Relaxed point defects in MgAl2Li2S5 (P21)

Each is one defect in a periodic cell, named by the atoms that it adds and removes. Nearby atoms may have rearranged, and its site needn't be the most stable one. Unless it was free, the lattice is the bulk crystal's, which may come from another functional.

One Mg vacancy (Al16Li16Mg7S40, net moment 2 μB), relaxed in r2SCAN:
79
Lattice="-8.3222 6.2984 -6.25 8.3222 6.2984 6.25 4.1627 12.5967 -12.4605" pbc="T T T"
S -2.913 18.213 -15.862
S 0.698 18.016 -14.896
Al 0.735 15.762 -14.814
Al 0.757 22.02 -14.807
S -3.664 14.871 -13.841
S 0.177 15.029 -12.753
Li 0.015 18.814 -12.698
Li -2.123 15.735 -12.259
S 3.613 14.929 -11.402
Mg 3.837 18.895 -11.391
S 3.691 21.356 -11.338
S 1.502 11.722 -11.103
Al 1.573 15.8 -11.146
S 1.625 18.016 -11.117
Al -2.81 12.604 -10.151
S -2.753 14.866 -10.057
Li 5.336 15.545 -9.716
Li 5.369 22.099 -9.668
S -4.928 11.902 -9.62
S 5.436 18.142 -9.623
S 0.799 15.064 -9.085
Li 0.893 18.812 -8.997
Li 1.011 12.627 -8.935
S -1.31 11.718 -8.702
Al -1.298 9.444 -8.567
Al -1.322 15.754 -8.564
S 8.985 17.99 -8.65
S -5.755 8.624 -7.588
Al 4.697 12.668 -7.618
S 4.649 14.889 -7.553
Al 4.672 18.964 -7.593
Mg 2.451 9.442 -7.3
S 2.588 11.885 -7.296
Mg 2.436 15.737 -7.308
S 2.576 18.187 -7.335
S -1.85 8.757 -6.493
Li -2.026 12.562 -6.461
S 8.539 14.994 -6.483
Li 8.33 18.907 -6.523
Li -4.183 9.424 -6.007
Li 6.222 15.703 -5.997
S 6.047 18.161 -5.964
S 6.021 11.875 -5.928
Mg 1.757 6.291 -5.145
S 1.615 8.744 -5.11
Mg 1.77 12.61 -5.122
S 1.596 15.059 -5.112
S -0.477 5.466 -4.898
Al -0.477 9.526 -4.857
Al 9.91 15.768 -4.867
S -0.456 11.746 -4.824
Al -4.998 6.268 -3.87
Al 5.488 12.6 -3.872
S -4.826 8.546 -3.831
S 5.574 14.869 -3.79
Li 3.285 15.71 -3.45
Li 3.286 9.413 -3.44
S 3.361 11.906 -3.338
Li -1.189 6.245 -2.774
S -1.266 8.747 -2.83
Li -1.302 12.639 -2.783
S 9.143 15.023 -2.826
S 6.921 11.721 -2.375
Al 2.579 6.39 -1.345
S 2.544 8.602 -1.342
Al 2.561 12.718 -1.311
S 0.418 11.966 -1.225
Mg 0.318 3.104 -1.075
S 0.495 5.573 -1.111
Mg 0.34 9.503 -1.05
S 6.459 8.719 -0.253
Li 6.219 12.581 -0.182
Li 4.129 9.42 0.231
S 3.964 5.584 0.261
S 3.901 11.867 0.294
Al 7.822 9.556 1.356
Al 3.383 6.285 2.325
S 3.462 8.55 2.418
S 7.02 8.774 3.376
